Relaxed surfaces of W6Fe7 (R-3m)

Miller indices refer to the conventional cell with roughly a = 4.8 Å, c = 25.9 Å. A slab's termination, or an adsorbate's site, needn't be the most stable one. Unless it was free, the lattice is the bulk crystal's, which may come from another functional.

A (0001) slab (14 Fe and 12 W atoms, net moment 0.6 μB), relaxed in RPBE with the first 13 atoms held:
26
Lattice="4.791 0 0 -2.3955 4.1491 0 0 0 30.5493" pbc="T T F"
Fe 0 0 6.438
W 0 2.766 6.419
W 2.395 1.383 6.973
Fe 0 1.371 8.509
Fe -1.208 3.463 8.509
Fe 1.208 3.463 8.509
W 2.395 1.383 9.586
W 0 0 10.864
W 0 2.766 10.858
W 2.395 1.383 12.149
Fe 0 1.38 13.214
Fe -1.2 3.459 13.214
Fe 1.2 3.459 13.214
W 2.395 1.383 14.828
Fe 0 2.766 15.216
W 0 0 15.613
Fe 2.395 0.004 17.199
Fe 1.202 2.072 17.199
Fe 3.589 2.072 17.199
W 0 0 18.305
W 2.395 1.383 19.532
W 0 2.766 19.531
W 0 0 20.879
Fe 2.395 0.003 21.792
Fe 1.2 2.073 21.792
Fe 3.591 2.073 21.792

A (0001) slab with CO2H added as an adsorbate (1 C, 42 Fe, 1 H, 2 O and 36 W atoms, net moment 3.2 μB), relaxed in RPBE with the first 39 atoms held:
82
Lattice="0 8.2982 0 -7.1864 4.1491 0 0 0 30.5493" pbc="T T F"
Fe -3.591 2.073 6.252
Fe -1.2 2.073 6.252
Fe -4.791 4.152 6.252
Fe 0 4.152 6.252
Fe -5.986 6.222 6.252
Fe -3.596 6.222 6.252
Fe -1.195 6.222 6.252
Fe -2.395 8.301 6.252
Fe -5.991 10.371 6.252
W 0 0 7.172
W -2.395 4.149 7.172
W -4.791 8.298 7.172
W -2.395 1.383 8.505
W -4.791 2.766 8.505
W 0 2.766 8.505
W -4.791 5.532 8.505
W 0 5.532 8.505
W -2.395 6.915 8.505
W 0 0 9.761
W -2.395 4.149 9.761
W -4.791 8.298 9.761
Fe -3.591 2.073 10.825
Fe -1.2 2.073 10.825
Fe -4.791 4.152 10.825
Fe 0 4.152 10.825
Fe -5.986 6.222 10.825
Fe -3.596 6.222 10.825
Fe -1.195 6.222 10.825
Fe -2.395 8.301 10.825
Fe -5.991 10.371 10.825
W 0 0 12.447
W -2.395 4.149 12.447
W -4.791 8.298 12.447
Fe -4.791 2.766 12.831
Fe 0 2.766 12.831
Fe -2.395 6.915 12.831
W -2.395 1.383 13.214
W -4.791 5.532 13.214
W 0 5.532 13.214
Fe -5.989 3.459 14.837
Fe -3.59 3.46 14.837
Fe -1.2 3.46 14.836
Fe -7.185 5.531 14.834
Fe -2.395 5.53 14.836
Fe -5.988 7.611 14.832
Fe -3.594 7.609 14.834
Fe -1.194 7.606 14.832
Fe -4.79 9.681 14.837
W -2.392 1.382 15.883
W -4.791 5.537 15.883
W 0 5.533 15.891
W -4.79 2.768 17.216
W -2.402 4.146 17.185
W -7.182 4.151 17.173
W -7.184 6.92 17.213
W -2.391 6.916 17.213
W -4.788 8.302 17.173
W -2.384 1.399 18.454
W -4.772 5.536 18.453
W -0.012 5.527 18.462
Fe -7.177 5.522 19.533
Fe -5.977 7.609 19.539
Fe -3.598 7.622 19.534
Fe -1.191 7.618 19.54
Fe -4.797 9.685 19.542
Fe -5.99 11.751 19.543
Fe -3.599 3.456 19.62
Fe -1.208 3.471 19.579
Fe -2.391 5.519 19.581
W -4.807 5.505 21.038
W -2.428 9.681 21.038
W -7.124 9.722 21.088
W -0.096 2.843 21.623
Fe -7.177 4.158 21.625
W -2.381 6.798 21.624
Fe -4.784 8.304 21.622
Fe -2.398 4.148 21.708
W -4.669 2.84 21.879
C -2.941 3.827 23.523
O -4.039 3.177 23.814
H -1.482 4.687 24.302
O -2.281 4.224 24.63

A (0001) slab with CO2H added as an adsorbate (1 C, 42 Fe, 1 H, 2 O and 36 W atoms, net moment 2 μB), relaxed in RPBE with the first 39 atoms held:
82
Lattice="0 8.2982 0 -7.1864 4.1491 0 0 0 30.5493" pbc="T T F"
Fe -3.591 2.073 6.252
Fe -1.2 2.073 6.252
Fe -4.791 4.152 6.252
Fe 0 4.152 6.252
Fe -5.986 6.222 6.252
Fe -3.596 6.222 6.252
Fe -1.195 6.222 6.252
Fe -2.395 8.301 6.252
Fe -5.991 10.371 6.252
W 0 0 7.172
W -2.395 4.149 7.172
W -4.791 8.298 7.172
W -2.395 1.383 8.505
W -4.791 2.766 8.505
W 0 2.766 8.505
W -4.791 5.532 8.505
W 0 5.532 8.505
W -2.395 6.915 8.505
W 0 0 9.761
W -2.395 4.149 9.761
W -4.791 8.298 9.761
Fe -3.591 2.073 10.825
Fe -1.2 2.073 10.825
Fe -4.791 4.152 10.825
Fe 0 4.152 10.825
Fe -5.986 6.222 10.825
Fe -3.596 6.222 10.825
Fe -1.195 6.222 10.825
Fe -2.395 8.301 10.825
Fe -5.991 10.371 10.825
W 0 0 12.447
W -2.395 4.149 12.447
W -4.791 8.298 12.447
Fe -4.791 2.766 12.831
Fe 0 2.766 12.831
Fe -2.395 6.915 12.831
W -2.395 1.383 13.214
W -4.791 5.532 13.214
W 0 5.532 13.214
Fe -5.992 3.458 14.84
Fe -3.592 3.458 14.836
Fe -1.199 3.455 14.833
Fe -7.185 5.528 14.837
Fe -2.395 5.53 14.833
Fe -5.987 7.607 14.833
Fe -3.593 7.608 14.833
Fe -1.194 7.606 14.837
Fe -4.792 9.679 14.836
W -4.791 5.534 15.884
W -0.002 5.529 15.884
W -2.391 9.677 15.888
W -2.397 4.146 17.168
W -7.186 6.91 17.219
W -2.392 6.915 17.219
W -4.79 8.299 17.168
W -4.792 11.064 17.22
W -7.184 12.444 17.196
W -4.796 5.535 18.455
W -0.007 5.532 18.455
W -2.378 9.67 18.461
Fe -3.589 3.453 19.52
Fe -1.209 3.463 19.528
Fe -2.4 5.518 19.53
Fe -5.98 7.615 19.53
Fe -3.606 7.611 19.528
Fe -4.787 9.677 19.52
Fe -7.184 5.503 19.602
Fe -1.174 7.616 19.602
Fe -5.985 11.752 19.615
W -4.794 5.473 21.04
W -7.139 9.709 21.04
W -2.482 9.729 21.059
W -0.004 2.805 21.599
Fe -2.393 4.157 21.595
W -2.433 6.896 21.599
Fe -4.799 8.288 21.595
Fe -0.074 8.338 21.804
W -4.779 11.055 21.855
O -7.113 12.4 23.809
O -5.147 11.263 23.875
C -6.16 11.846 24.42
H -6.177 11.85 25.523

A (0001) slab with CO2H added as an adsorbate (1 C, 42 Fe, 1 H, 2 O and 36 W atoms, net moment 0.8 μB), relaxed in RPBE with the first 39 atoms held:
82
Lattice="0 8.2982 0 -7.1864 4.1491 0 0 0 30.5493" pbc="T T F"
Fe -3.591 2.073 6.252
Fe -1.2 2.073 6.252
Fe -4.791 4.152 6.252
Fe 0 4.152 6.252
Fe -5.986 6.222 6.252
Fe -3.596 6.222 6.252
Fe -1.195 6.222 6.252
Fe -2.395 8.301 6.252
Fe -5.991 10.371 6.252
W 0 0 7.172
W -2.395 4.149 7.172
W -4.791 8.298 7.172
W -2.395 1.383 8.505
W -4.791 2.766 8.505
W 0 2.766 8.505
W -4.791 5.532 8.505
W 0 5.532 8.505
W -2.395 6.915 8.505
W 0 0 9.761
W -2.395 4.149 9.761
W -4.791 8.298 9.761
Fe -3.591 2.073 10.825
Fe -1.2 2.073 10.825
Fe -4.791 4.152 10.825
Fe 0 4.152 10.825
Fe -5.986 6.222 10.825
Fe -3.596 6.222 10.825
Fe -1.195 6.222 10.825
Fe -2.395 8.301 10.825
Fe -5.991 10.371 10.825
W 0 0 12.447
W -2.395 4.149 12.447
W -4.791 8.298 12.447
Fe -4.791 2.766 12.831
Fe 0 2.766 12.831
Fe -2.395 6.915 12.831
W -2.395 1.383 13.214
W -4.791 5.532 13.214
W 0 5.532 13.214
Fe 0 1.379 14.831
Fe -5.99 3.458 14.834
Fe -3.592 3.461 14.835
Fe -1.2 3.459 14.832
Fe -2.398 5.53 14.836
Fe -5.985 7.605 14.832
Fe -3.595 7.606 14.835
Fe -1.197 7.607 14.839
Fe -4.789 9.681 14.838
W -2.395 1.386 15.888
W -4.793 5.531 15.895
W -7.185 9.679 15.882
W -4.791 2.774 17.223
W -2.398 4.155 17.173
W -7.181 6.912 17.204
W -2.402 6.913 17.223
W -4.788 8.296 17.173
W -0.002 8.295 17.173
W -2.405 1.388 18.458
W -4.79 5.507 18.475
W -7.184 9.684 18.453
Fe -0.003 1.372 19.534
Fe -1.206 3.463 19.504
Fe -5.985 7.617 19.52
Fe -1.205 7.617 19.512
Fe -4.798 9.673 19.5
Fe -5.988 3.463 19.579
Fe -3.584 3.467 19.6
Fe -2.398 5.542 19.584
Fe -3.608 7.586 19.583
W -4.876 5.609 21.114
W -0.005 5.597 21.057
W -2.456 9.64 21.071
W -0.068 2.798 21.61
Fe -0.136 8.31 21.617
Fe -4.837 8.378 21.61
W -4.743 2.821 21.709
Fe -2.221 4.116 21.658
W -2.397 6.845 21.895
O -4.327 4.474 22.958
C -2.991 4.901 23.36
O -2.944 6.251 23.682
H -2.633 4.277 24.194
